Relaxed crystal structures

NaAgGe (Imm2), relaxed in r2SCAN:
{"group": "Imm2", "cell": {"a": 4.527, "b": 7.091, "c": 7.677}, "sites": [["Na", "2a", 0, 0, 0], ["Na", "2b", 0, 0.5, 0.1171], ["Ag", "4d", 0, 0.2024, 0.4014], ["Ge", "4d", 0, 0.3236, 0.7259]]}

NaLiAu2Ge2 (Pmn21), relaxed in r2SCAN:
{"group": "Pmn2_1", "cell": {"a": 4.377, "b": 7.033, "c": 7.449}, "sites": [["Na", "2a", 0, 0.7492, 0.2], ["Li", "2a", 0, 0.2576, 0.3113], ["Au", "2a", 0, 0.9418, 0.6224], ["Au", "2a", 0, 0.4545, 0.9109], ["Ge", "2a", 0, 0.0738, 0.9418], ["Ge", "2a", 0, 0.5673, 0.5889]]}

NaLiAg2Ge2 (Imm2), relaxed in r2SCAN:
{"group": "Imm2", "cell": {"a": 4.428, "b": 6.776, "c": 7.707}, "sites": [["Na", "2a", 0, 0, 0], ["Li", "2b", 0, 0.5, 0.0912], ["Ag", "4d", 0, 0.2832, 0.7073], ["Ge", "4d", 0, 0.1839, 0.3836]]}

NaAgGe (Pnma), relaxed in r2SCAN:
{"group": "Pnma", "cell": {"a": 7.268, "b": 4.507, "c": 7.563}, "sites": [["Na", "4c", -0.0024, 0.25, 0.186], ["Ag", "4c", 0.1916, 0.25, 0.6034], ["Ge", "4c", 0.3251, 0.25, 0.9243]]}
